Relaxed structures: amorphous SiO2/HfO2 with an oxide layer of 50% Tm and 50% W

Each slab has the added oxide between SiO2 below and HfO2 above. Learned potentials melted, quenched and relaxed it. DFT then relaxed only its middle, for up to 12 steps.

A slab (Hf24O114Si24Tm4W4), relaxed in r2SCAN:
170
Lattice="10.5 0 0 0 10.5 0 0 0 30" pbc="T T F"
O 0.84 8.941 5.285
O 9.098 7.178 5.528
O 3.725 9.862 5.549
O 5.346 7.885 5.604
O 6.382 10.398 5.739
O 8.989 4.465 5.79
O 1.665 0.791 5.852
O 8.192 1.866 5.945
O 2.261 3.598 6.017
O 4.191 5.452 5.981
O 6.791 5.821 6.005
Si 2.143 9.735 5.99
Si 9.937 8.491 6.064
Si 5.168 9.394 6.172
O 8.937 9.77 6.154
Si 8.383 5.905 6.274
Si 5.375 6.476 6.403
Si 7.77 0.373 6.453
Si 1.586 2.216 6.614
Si 9.028 3.075 6.642
O 0.037 2.566 6.82
Si 2.922 4.879 6.808
O 1.899 6.135 7.047
O 2.336 8.826 7.351
O 10.449 7.977 7.519
Si 1.474 7.513 7.827
O 5.347 9.317 7.801
O 8.534 5.994 7.9
O 7.542 0.557 8.049
O 2.355 1.893 8.001
O 5.153 6.781 8
O 8.458 3.424 8.14
O 3.437 4.273 8.239
Si 5.214 8.133 8.915
Si 8.52 4.809 9.01
Si 2.932 2.97 9.054
O 1.527 7.309 9.425
Si 7.189 10.298 9.489
O 6.636 8.722 9.612
O 4.294 2.369 9.666
O 9.915 4.963 9.842
O 4.003 8.143 9.915
O 7.339 4.738 10.115
O 6.141 0.7 10.335
O 1.902 3.17 10.282
O 8.592 10.421 10.257
O 3.606 0.098 10.824
Si 4.729 1.298 10.771
Si 1.103 7.755 10.913
O 10.446 8.879 10.943
O 0.288 1.184 10.992
Si 3.685 9.042 11.221
Si 9.84 10.385 11.232
Si 10.151 5.159 11.433
O 6.215 6.634 11.404
Si 1.103 2.487 11.529
Si 7.175 5.334 11.628
O 0.656 6.418 11.726
O 2.302 8.432 11.755
O 0.184 3.75 12.051
O 8.761 5.773 12.068
O 4.697 2.002 12.236
O 4.808 8.807 12.323
O 8.233 1.875 12.551
Si 6.039 7.772 12.571
O 2.101 1.914 12.692
O 7.391 8.579 12.673
O 9.541 10.257 12.829
O 6.692 4.509 12.89
Si 3.569 2.09 13.396
Tm 9.145 8.095 13.61
O 5.568 6.929 13.887
W 8.453 0.961 13.993
O 3.428 3.541 14.116
O 0.628 8.727 14.462
O 4.033 1.052 14.578
O 6.703 1.225 14.639
Tm 6.735 5.311 14.816
O 9.595 1.917 14.966
O 0.897 4.03 15.014
O 8.535 9.751 14.986
O 8.085 7.003 15.113
O 5.57 9.388 15.146
O 2.462 6.316 15.203
Si 5.398 0.483 15.316
Tm 4.298 7.612 15.425
O 8.327 4.079 15.595
W 2.937 4.645 15.561
O 4.691 5.046 15.847
W 9.991 3.656 16.078
W 1.131 9.061 16.109
O 2.893 9.071 16.124
Tm 7.324 8.6 16.291
O 0.58 0.117 16.793
O 5.533 0.753 16.906
O 5.656 7.394 16.973
O 0.385 7.785 17.134
O 2.394 4.158 17.16
O 10.224 5.007 17.27
O 10.314 2.532 17.509
O 7.37 8.878 18.516
O 4.515 2.488 18.798
O 7.035 2.486 18.819
Hf 0.745 4.029 18.829
O 4.438 5.74 18.815
O 7.013 5.737 18.845
O 2.007 9.357 18.827
Hf 0.748 0.628 18.862
Hf 5.675 0.813 18.888
O 1.89 2.305 18.883
O 1.549 5.935 19.017
Hf 5.672 7.49 18.987
O 4.841 9.395 18.954
Hf 5.634 4.133 19.241
Hf 0.669 7.797 19.192
O 9.982 9.541 19.302
O 9.463 4.199 19.917
O 9.898 1.505 19.978
O 9.495 7.297 20.188
Hf 8.278 9.166 20.241
Hf 8.296 2.424 20.347
Hf 3.173 2.353 20.413
Hf 3.095 5.848 20.378
Hf 8.256 5.765 20.369
Hf 3.33 9.414 20.383
O 4.255 7.55 20.542
O 7.228 0.495 20.579
O 4.401 0.704 20.577
O 4.301 4.118 20.747
O 1.841 0.552 20.789
O 1.744 4.064 20.777
O 6.989 7.569 20.795
O 6.978 4.103 20.877
O 1.785 7.674 20.88
O 2.924 2.33 22.489
O 8.172 2.341 22.481
O 2.926 5.836 22.488
O 8.176 5.827 22.481
O 2.922 9.332 22.489
O 8.17 9.329 22.48
O 0.398 2.335 22.675
O 5.646 2.334 22.676
O 0.401 5.835 22.68
O 5.649 5.833 22.674
O 0.396 9.334 22.675
O 5.645 9.335 22.676
Hf 1.515 0.584 22.971
Hf 6.762 0.584 22.964
Hf 1.518 4.084 22.971
Hf 6.769 4.084 22.966
Hf 1.517 7.585 22.973
Hf 6.765 7.584 22.963
Hf 4.184 2.332 24.071
Hf 9.431 2.333 24.065
Hf 4.186 5.832 24.069
Hf 9.43 5.831 24.067
Hf 4.18 9.332 24.072
Hf 9.429 9.332 24.064
O 2.889 0.582 24.443
O 8.139 0.585 24.429
O 2.895 4.085 24.441
O 8.142 4.086 24.442
O 2.892 7.585 24.445
O 8.14 7.581 24.433
O 0.079 0.583 24.493
O 5.332 0.584 24.496
O 0.083 4.082 24.495
O 5.336 4.083 24.494
O 0.081 7.585 24.497
O 5.334 7.582 24.492

A slab (Hf24O114Si24Tm4W4), relaxed in r2SCAN:
170
Lattice="10.5 0 0 0 10.5 0 0 0 30" pbc="T T F"
O 9.739 0.756 5.252
O 1.187 9.284 5.382
O 9.006 8.667 5.58
O 8.738 3.546 5.679
O 8.251 6.157 5.663
Si 10.173 9.781 5.838
O 2.245 6.961 6.039
O 3.973 8.956 5.981
O 6.047 0.08 6.097
Si 9.345 2.083 6.162
O 5.645 2.652 6.188
O 3.972 4.904 6.188
O 6.487 8.022 6.25
Si 2.411 8.58 6.253
Si 8.047 7.609 6.377
Si 8.325 4.835 6.6
O 3.032 2.526 6.706
Si 5.438 9.182 6.656
O 0.265 2.458 6.829
Si 4.377 3.445 6.82
Si 6.451 1.424 6.9
O 8.058 1.578 7.023
Si 2.793 5.747 6.967
O 1.712 4.614 7.439
O 6.914 4.845 7.447
Si 1.647 2.975 7.461
O 10.213 9.863 7.459
O 9.506 5.06 7.713
O 2.159 9.079 7.789
O 8.411 7.379 7.986
O 3.34 6.514 8.279
O 5.422 9.258 8.299
O 5.941 1.275 8.433
O 4.755 3.789 8.38
O 0.404 7.352 8.382
Si 0.667 8.96 8.403
Si 9.608 6.411 8.611
Si 6.05 4.673 8.828
O 1.731 2.239 8.89
Si 5.098 0.104 9.194
O 3.587 0.665 9.404
O 5.63 6.086 9.405
Si 4.098 6.485 9.731
O 6.984 3.946 9.969
O 0.694 9.293 10.003
Si 2.557 1.698 10.122
O 9.313 6.144 10.13
O 4.206 7.911 10.43
O 1.094 4.804 10.629
O 5.406 10.173 10.729
O 3.166 2.969 10.884
O 3.523 5.502 10.87
O 7.906 1.746 11.01
O 1.49 0.994 11.128
Si 7.83 3.37 11.212
Si 10.198 5.322 11.22
Si 2.491 4.369 11.408
Si 1.321 9.9 11.402
O 9.296 4.008 11.482
Si 4.394 9.097 11.48
O 8.409 9.571 11.598
O 2.845 9.48 11.777
Si 8.011 0.547 12.091
O 7.676 7.083 12.2
O 10.366 6.579 12.29
W 9.083 7.988 12.52
O 7.182 3.7 12.686
O 0.346 9.577 12.696
O 2.097 4.22 12.944
O 5.137 8.905 12.907
O 6.725 0.532 13.035
O 9.257 1.061 13.043
O 4.681 3.537 13.404
Si 5.64 10.143 13.853
O 4.341 0.653 14.022
O 1.844 0.951 14.091
W 0.074 0.487 14.213
W 6.213 3.759 14.237
O 8.962 8.143 14.242
Tm 2.867 3.245 14.64
O 6.511 5.352 15.002
Si 3.149 0.268 15.055
O 7.032 2.497 15.258
O 0.062 9.606 15.318
O 6.149 9.74 15.281
O 3.035 9.241 15.413
O 10.056 1.606 15.452
O 3.09 5.318 15.467
O 1.093 3.567 15.813
O 4.821 3.519 15.942
O 9.701 6.023 16.076
O 3.109 1.31 16.277
Hf 1.125 5.399 16.444
Hf 9.79 8.044 16.372
O 1.302 7.429 16.46
O 7.814 7.877 16.764
W 4.34 5.221 16.882
Tm 7.691 5.794 16.895
O 4.659 7.018 16.979
Hf 6.566 2.6 17.307
Hf 2.943 8.375 17.258
Tm 6.418 9.406 17.311
Tm 10.286 2.705 17.448
O 7.575 0.802 17.644
O 8.362 3.782 17.645
O 5.933 4.683 17.746
O 1.732 9.818 17.927
O 3.058 4.952 18.02
O 4.351 9.689 17.986
O 0.456 4.774 18.2
O 4.939 1.994 18.325
O 9.822 8.54 18.32
Hf 3.18 0.88 18.38
O 1.504 2.052 18.463
O 7.972 6.18 19.12
O 2.127 7.435 19.087
O 7.309 9.272 19.333
O 7.132 2.547 19.367
Hf 8.033 0.68 19.701
O 9.748 2.035 19.695
Hf 0.901 8.988 19.656
Hf 8.117 4.256 19.822
Hf 1.115 5.74 19.863
Hf 8.54 7.898 20.018
O 3.317 2.079 20.199
O 2.088 0.04 20.322
Hf 5.271 2.495 20.394
O 10.372 7.303 20.436
Hf 1.275 2.032 20.458
O 9.64 9.937 20.52
O 6.251 4.425 20.623
O 2.495 4.666 20.633
O 9.898 4.709 20.617
O 6.253 0.742 20.701
O 1.022 3.406 22.19
O 4.547 3.407 22.192
O 8.035 3.404 22.195
O 1.037 8.657 22.188
O 4.556 8.659 22.185
O 8.046 8.656 22.19
O 1.038 0.685 22.381
O 4.542 0.686 22.379
O 8.04 0.686 22.388
O 1.039 5.932 22.388
O 4.545 5.934 22.389
O 8.04 5.935 22.394
Hf 2.789 4.826 22.672
Hf 6.292 4.821 22.681
Hf 9.786 4.82 22.679
Hf 2.791 10.075 22.665
Hf 6.293 10.071 22.669
Hf 9.788 10.071 22.672
Hf 1.034 2.158 23.773
Hf 4.539 2.157 23.774
Hf 8.037 2.158 23.781
Hf 1.043 7.41 23.774
Hf 4.547 7.412 23.773
Hf 8.045 7.412 23.78
O 2.781 3.456 24.14
O 2.798 8.71 24.137
O 6.297 8.708 24.148
O 2.788 1.017 24.191
O 6.284 1.011 24.196
O 9.789 1.012 24.198
O 6.286 3.454 24.158
O 9.78 3.455 24.156
O 2.793 6.27 24.197
O 6.292 6.266 24.205
O 9.796 6.264 24.203
O 9.793 8.707 24.151

A slab (Hf24O114Si24Tm4W4), relaxed in r2SCAN:
170
Lattice="10.5 0 0 0 10.5 0 0 0 30" pbc="T T F"
O 8.508 2.124 5.344
O 0.157 7.94 5.312
O 2.84 7.321 5.394
O 8 7.351 5.355
O 0.565 1.267 5.499
O 2.162 9.77 5.508
O 5.884 2.443 5.584
O 5.411 6.386 5.559
O 3.276 1.653 5.715
O 7.429 4.682 5.713
O 9.048 9.944 5.71
Si 1.643 8.293 5.891
Si 9.534 1 5.977
Si 7.337 3.072 6.018
Si 6.974 6.236 6.031
Si 9.2 8.319 5.961
Si 1.981 0.748 6.124
Si 3.934 6.487 6.254
Si 4.66 1.943 6.534
O 3.195 5.057 6.479
O 4.979 0.571 7.349
O 1.437 8.235 7.488
O 9.583 1.3 7.581
O 7.467 2.858 7.626
O 4.41 3.12 7.623
O 7.012 6.582 7.632
O 9.196 7.953 7.564
O 4.149 7.168 7.695
O 1.915 0.639 7.769
Si 3.121 4.091 7.767
O 1.792 3.168 7.899
O 7.395 0.229 8.196
Si 8.22 1.629 8.384
Si 5.835 0.018 8.602
Si 8.152 7.243 8.592
O 5.427 8.975 8.845
Si 1.863 1.843 8.861
O 3.118 4.965 9.109
Si 4.347 7.833 9.132
Si 1.455 8.32 9.072
O 8.709 6.016 9.507
O 7.758 8.385 9.638
O 2.973 8.561 9.596
O 0.941 6.896 9.665
O 3.19 1.915 9.785
O 8.492 2.138 9.85
O 0.522 9.433 9.813
O 0.635 1.803 9.891
O 5.771 0.712 10.115
O 4.661 6.649 10.255
Si 3.65 5.383 10.568
Si 8.687 5.755 11.114
O 4.185 3.978 11.218
Si 7.757 8.547 11.242
Si 3.573 2.469 11.26
Si 8.346 2.725 11.316
Si 1.016 6.598 11.264
O 8.018 4.305 11.405
Si 0.199 9.377 11.415
Si 0.646 1.779 11.493
O 2.429 5.865 11.533
O 10.227 5.701 11.654
O 6.504 9.418 11.717
O 9.11 9.353 11.682
O 7.878 7.002 11.811
Si 5.976 0.584 11.877
O 2.054 2.451 12.043
O 9.809 2.49 12.027
O 0.917 8.051 12.019
O 0.772 0.259 12.081
O 4.447 1.413 12.093
O 7.211 1.836 12.054
O 6.082 0.341 13.573
O 5.611 3.504 13.992
Tm 2.42 1.438 14.169
O 3.265 9.988 14.173
Tm 7.265 2.058 14.409
O 3.032 3.543 14.424
O 7.959 4.354 14.889
O 9.333 1.957 14.961
Tm 6.348 9.163 14.98
O 0.898 0.546 15.201
O 7.396 7.235 15.315
O 4.462 7.821 15.285
O 1.584 7.87 15.327
W 4.544 3.394 15.392
W 3.04 8.832 15.516
O 7.74 0.201 15.714
O 3.516 1.804 16.041
W 8.135 5.724 15.963
W 9.812 0.707 16.181
O 5.999 2.249 16.156
O 9.862 6.028 16.196
O 4.638 4.871 16.405
O 9.819 9.416 16.397
O 5.489 9.827 16.783
Tm 0.318 7.718 17.21
O 2.875 9.583 17.188
Hf 6.674 0.784 17.474
O 0.574 1.45 17.48
O 7.514 5.272 17.599
O 8.675 1.299 17.773
Hf 2.657 1.67 17.929
O 2.396 6.831 18.036
Hf 3.999 5.55 18.331
O 5.281 7.385 18.317
O 3.082 3.608 18.375
O 8.697 7.713 18.56
O 5.953 2.269 18.721
Hf 4.415 9.197 18.676
O 3.889 0.661 19.079
O 0.651 8.568 19.107
O 9.146 3.609 19.266
O 5.694 5.119 19.322
Hf 7.015 6.89 19.306
O 6.157 10.202 19.316
Hf 10.129 1.811 19.36
Hf 7.133 3.777 19.371
O 1.633 1.898 19.613
O 0.883 5.237 19.823
Hf 1.902 7.175 20.021
O 9.501 0.19 20.165
O 3.277 5.538 20.227
O 3.503 8.386 20.255
Hf 9.37 8.745 20.259
Hf 2.264 3.717 20.436
O 7.884 5.427 20.429
Hf 5.434 1.324 20.477
O 7.078 2.473 20.943
Hf 9.732 4.907 20.851
O 7.481 8.011 20.869
O 3.922 2.557 21
O 0.257 3.078 21.076
O 0.087 7.285 21.1
O 2.082 3.978 22.644
O 5.579 3.984 22.641
O 9.081 3.979 22.639
O 2.083 9.226 22.643
O 5.58 9.233 22.639
O 9.078 9.229 22.64
O 2.08 1.449 22.835
O 5.58 1.456 22.834
O 9.081 1.452 22.835
O 2.08 6.699 22.837
O 5.58 6.706 22.84
O 9.081 6.702 22.83
Hf 0.331 2.566 23.125
Hf 3.829 2.569 23.125
Hf 7.331 2.57 23.122
Hf 0.331 7.815 23.122
Hf 3.829 7.818 23.127
Hf 7.331 7.82 23.123
Hf 2.079 5.229 24.229
Hf 5.58 5.233 24.228
Hf 9.08 5.232 24.222
Hf 2.08 10.479 24.227
Hf 5.58 10.483 24.224
Hf 9.079 10.481 24.225
O 7.329 1.13 24.649
O 0.33 3.936 24.596
O 3.831 3.937 24.6
O 7.33 3.938 24.596
O 7.333 6.38 24.65
O 0.329 9.185 24.594
O 3.831 9.187 24.6
O 7.33 9.188 24.598
O 0.33 1.127 24.654
O 3.829 1.129 24.651
O 0.327 6.378 24.651
O 3.828 6.379 24.655

A slab (Hf24O114Si24Tm4W4), relaxed in r2SCAN:
170
Lattice="10.5 0 0 0 10.5 0 0 0 30" pbc="T T F"
O 2.934 7.616 5.155
O 2.021 5.082 5.309
O 2.283 10.496 5.524
O 10.009 3.853 5.674
O 4.697 5.555 5.713
Si 3.159 6.142 5.839
O 1.854 2.555 5.929
O 7.084 4.106 5.93
Si 2.674 8.983 6.037
Si 1.091 3.98 6.107
O 6.705 0.15 6.288
Si 2.622 1.268 6.507
O 4.266 1.364 6.495
Si 8.585 3.684 6.521
O 9.384 10.019 6.484
Si 6.032 5.204 6.604
O 4.204 9.258 6.615
Si 5.177 0.056 6.894
O 8.49 2.088 6.864
O 6.965 6.523 6.857
O 1.292 8.655 6.869
Si 8.154 0.487 7.015
O 9.471 7.399 7.087
Si 10.236 8.835 7.28
O 2.877 6.383 7.426
O 1.141 4.42 7.674
O 8.774 4.814 7.701
Si 8.352 6.4 7.719
O 2.164 1.002 8.067
O 5.543 4.683 8.077
Si 2.068 5.465 8.49
O 5.476 10.496 8.457
O 8.065 0.122 8.593
O 10.206 9.215 8.861
O 3.219 4.647 9.311
O 8.25 6.81 9.288
Si 4.789 5.003 9.506
O 1.137 6.212 9.545
Si 2.153 1.167 9.656
Si 9.113 10.096 9.704
O 3.981 9.038 9.868
Si 4.71 10.498 9.854
O 3.731 1.284 9.985
O 1.21 2.421 10.028
O 4.772 6.557 10.105
O 9.549 0.919 10.477
O 1.594 10.392 10.516
O 5.489 4.072 10.63
Si 8.602 7.383 10.767
O 8.514 9.002 10.759
Si 4.006 7.777 10.863
Si 10.483 2.115 11.075
Si 1.204 6.525 11.134
O 5.514 0.019 11.25
O 9.63 3.433 11.311
O 2.46 7.542 11.28
O 10.098 6.848 11.395
O 7.66 6.675 11.837
O 1.58 5.376 12.219
Si 1.467 10.434 12.168
Si 5.432 4.058 12.262
O 4.784 8.287 12.296
O 0.746 1.426 12.373
Tm 8.911 4.878 12.536
Si 4.652 9.977 12.539
O 4.326 5.244 12.645
O 3.063 10.325 12.604
O 5.067 2.585 12.797
O 6.79 4.615 12.946
O 0.503 9.352 12.854
Si 2.814 5.295 13.368
Tm 6.234 6.772 13.648
O 5.422 0.124 13.794
O 8.885 0.523 14.06
O 9.356 3.487 14.084
O 2.64 3.913 14.121
Si 5.203 1.714 14.19
O 7.836 7.972 14.268
Hf 9.593 8.891 14.302
O 2.825 6.543 14.353
W 9.727 1.9 14.822
O 0.999 1.822 14.937
O 10.436 7.321 14.997
O 3.874 1.772 15.053
O 6.399 2.396 15.054
O 2.566 9.643 15.542
O 5.925 5.733 15.551
Hf 2.532 2.957 15.84
O 10.346 10.114 15.924
Tm 1.578 6.6 16.052
O 1.016 4.469 16.221
Hf 6.211 3.831 16.377
O 9.237 2.275 16.498
O 6.009 8.685 16.45
O 8.06 4.95 16.582
W 1.456 10.073 16.759
O 4.184 3.811 16.975
O 2.097 1.289 17.197
Hf 9.819 4.307 17.211
Tm 7.035 6.736 17.183
O 1.215 8.35 17.379
O 4.642 0.736 17.605
W 5.406 9.631 17.808
O 7.172 0.107 17.948
O 8.532 8.277 17.874
O 6.98 3.011 18.03
O 2.543 6.229 18.108
O 3.946 8.668 18.1
O 10.222 5.956 18.262
O 5.286 6.046 18.643
O 2.186 3.249 18.669
Hf 3.701 4.734 18.837
O 9.783 0.039 18.856
O 9.927 3.188 18.866
Hf 3.333 1.542 19.026
W 8.268 9.594 19.047
O 2.026 10.127 18.977
Hf 2.295 7.919 19.134
Hf 8.19 2.292 19.352
O 7.637 6.406 19.358
O 6.132 8.941 19.51
O 4.678 3.126 19.797
Hf 9.561 6.704 19.944
O 0.517 8.226 20.11
Hf 0.929 3.474 20.337
O 7.59 0.542 20.387
Hf 5.932 6.924 20.361
Hf 0.607 10.386 20.536
O 4.394 0.665 20.562
O 1.977 1.552 20.64
O 2.52 4.791 20.575
O 8.464 8.584 20.616
O 7.681 3.586 20.738
O 3.532 7.796 20.667
O 9.948 1.565 20.923
O 10.014 4.957 20.867
Hf 5.831 3.41 21.536
O 5.074 5.417 21.511
Hf 5.911 10.294 21.595
O 7.419 6.589 21.905
O 5.404 8.114 22.189
O 1.877 9.923 22.187
O 6.523 1.698 22.326
O 1.512 3.278 22.312
O 1.731 6.538 22.327
O 9.888 9.898 22.311
Hf 3.089 1.286 22.449
Hf 8.694 1.143 22.601
O 4.137 3.105 22.602
Hf 3.031 4.899 22.627
Hf 8.727 4.966 22.567
O 9.774 6.756 22.565
Hf 3.32 8.323 22.636
O 9.383 3.062 22.806
O 4.316 10.247 22.874
Hf 8.39 8.266 22.972
O 7.387 10.059 22.97
O 6.818 4.479 23.346
Hf 5.945 6.343 23.425
O 3.95 6.489 23.687
Hf 0.696 9.996 23.9
Hf 0.52 3.111 24.006
Hf 0.634 6.649 24.026
O 1.908 1.328 24.112
O 9.904 1.146 24.294
O 1.9 4.753 24.335
O 9.924 4.937 24.347
O 1.989 8.374 24.266
O 7.22 7.469 24.377
O 9.962 8.406 24.451

A slab (Hf24O114Si24Tm4W4), relaxed in r2SCAN:
170
Lattice="10.5 0 0 0 10.5 0 0 0 30" pbc="T T F"
O 0.076 7.246 5.173
O 2.615 6.814 5.349
O 7.717 6.801 5.702
O 5.443 2.107 5.839
O 3.907 4.44 5.753
O 1.752 9.341 5.814
O 6.523 4.466 5.89
Si 1.427 7.761 5.924
O 3.986 0.092 5.999
O 5.176 6.732 5.991
Si 9.23 7.217 6.102
Si 3.738 6.014 6.181
O 6.92 10.473 6.185
Si 5.208 3.607 6.316
O 9.103 8.836 6.287
Si 5.449 0.635 6.519
Si 6.545 5.991 6.458
Si 2.524 10.424 6.746
O 1.488 1.186 6.972
Si 8.323 10.082 6.955
O 9.539 5.99 7.146
O 9.348 0.839 7.157
O 10.342 3.313 7.186
O 1.266 7.563 7.541
Si 0.108 1.765 7.667
O 3.376 6.123 7.766
O 5.057 3.62 7.933
Si 10.142 4.735 7.967
O 5.37 0.556 8.138
O 6.45 5.825 8.109
O 2.964 9.984 8.265
O 7.96 9.428 8.382
Si 2.001 6.512 8.537
O 1.083 5.178 8.577
Si 5.653 4.68 8.996
Si 4.172 0.146 9.144
O 0.375 1.628 9.287
O 9.215 4.66 9.28
O 4.47 5.346 9.884
O 1.974 7.146 10.048
Si 7.986 9.316 10.009
O 3.747 1.372 10.076
O 6.55 3.898 10.069
O 4.639 9.427 10.076
O 9.49 8.818 10.342
O 6.893 8.164 10.516
O 7.511 0.175 10.711
Si 0.442 2.03 10.878
Si 9.482 4.714 10.88
Tm 0.844 9.219 11
O 9.964 3.215 11.197
Si 5.488 8.6 11.185
O 0.198 5.693 11.345
Si 4.4 5.76 11.44
O 1.918 2.319 11.472
Si 1.643 6.324 11.484
Si 3.172 1.263 11.613
O 8.148 5.135 11.646
O 4.525 7.349 11.581
O 10.406 0.697 11.682
Si 6.814 4.182 11.67
O 2.868 5.395 11.905
O 2.518 10.288 11.928
O 5.548 5.033 12.266
O 1.587 7.666 12.425
Tm 6.689 0.849 12.498
O 6.969 2.865 12.477
O 5.571 9.401 12.585
O 4.332 1.31 12.721
O 10.461 9.285 13.217
Si 9.941 0.361 13.266
O 8.422 0.422 13.574
O 9.302 3.566 13.592
Tm 3.833 9.889 13.797
Si 0.934 8.14 13.918
O 0.233 1.358 14.296
O 2.935 2.949 14.484
O 0.46 6.818 14.587
O 1.979 9.055 14.755
W 9.808 2.902 15.057
O 4.901 8.746 15.527
O 6.6 0.328 15.669
O 3.488 0.429 15.68
O 0.472 4.016 15.77
O 8.371 4.375 15.799
W 3.045 2.47 16.116
O 3.354 6.734 16.13
O 8.784 1.825 16.196
O 6.342 6.369 16.294
Tm 1.228 6.04 16.422
Si 7.911 0.519 16.601
O 4.752 2.271 16.698
O 8.859 9.707 16.679
O 1.6 1.504 16.801
W 4.851 7.423 16.778
Hf 1.77 9.913 16.792
O 9.461 6.496 16.911
Hf 5.101 0.185 16.97
W 7.905 5.562 17.023
O 2.711 4.068 17.061
O 0.85 8.121 17.103
O 3.247 9.35 17.87
Hf 9.586 8.458 18.049
O 5.513 8.789 17.999
O 7.212 0.79 18.067
O 7.768 4.265 18.277
O 4.524 6.373 18.373
O 0.476 10.152 18.511
O 7.76 6.782 18.594
O 1.242 5.678 18.67
O 4.515 0.75 18.898
Hf 2.432 4.056 19.046
O 8.042 9.174 19.477
O 1.647 2.462 19.685
O 4.304 3.724 19.681
Hf 4.328 9.249 19.747
O 9.226 2.189 19.851
Hf 7.867 0.624 20.045
O 9.997 7.663 19.962
Hf 0.856 0.731 20.158
Hf 8.161 3.816 20.186
O 2.987 7.733 20.224
Hf 4.627 6.029 20.294
Hf 1.214 6.78 20.332
Hf 4.782 1.904 20.435
O 6.644 2.42 20.424
Hf 7.754 7.437 20.404
O 5.725 7.784 20.454
O 2.725 10.447 20.741
O 9.562 5.077 20.817
O 2.65 5.229 20.8
O 6.436 5.226 20.776
O 5.947 10.454 20.8
O 9.679 10.435 20.902
O 0.946 1.191 22.436
O 4.437 1.19 22.435
O 7.943 1.186 22.433
O 0.95 6.438 22.417
O 4.433 6.438 22.418
O 7.943 6.432 22.415
O 0.945 3.908 22.628
O 4.445 3.909 22.629
O 7.944 3.904 22.619
O 0.948 9.162 22.618
O 4.443 9.163 22.619
O 7.945 9.159 22.612
Hf 2.694 5.026 22.907
Hf 6.195 5.02 22.902
Hf 9.695 5.019 22.902
Hf 2.695 10.282 22.916
Hf 6.195 10.276 22.911
Hf 9.696 10.276 22.911
Hf 0.945 2.439 24.023
Hf 4.444 2.439 24.022
Hf 7.945 2.437 24.019
Hf 0.947 7.686 24.003
Hf 4.443 7.687 24.004
Hf 7.945 7.685 23.998
O 2.694 1.143 24.398
O 6.195 1.141 24.388
O 9.694 1.139 24.391
O 2.695 3.588 24.441
O 6.198 3.586 24.441
O 9.691 3.584 24.44
O 2.693 6.393 24.382
O 6.193 6.392 24.369
O 9.696 6.389 24.37
O 2.695 8.836 24.435
O 6.197 8.832 24.43
O 9.693 8.829 24.428
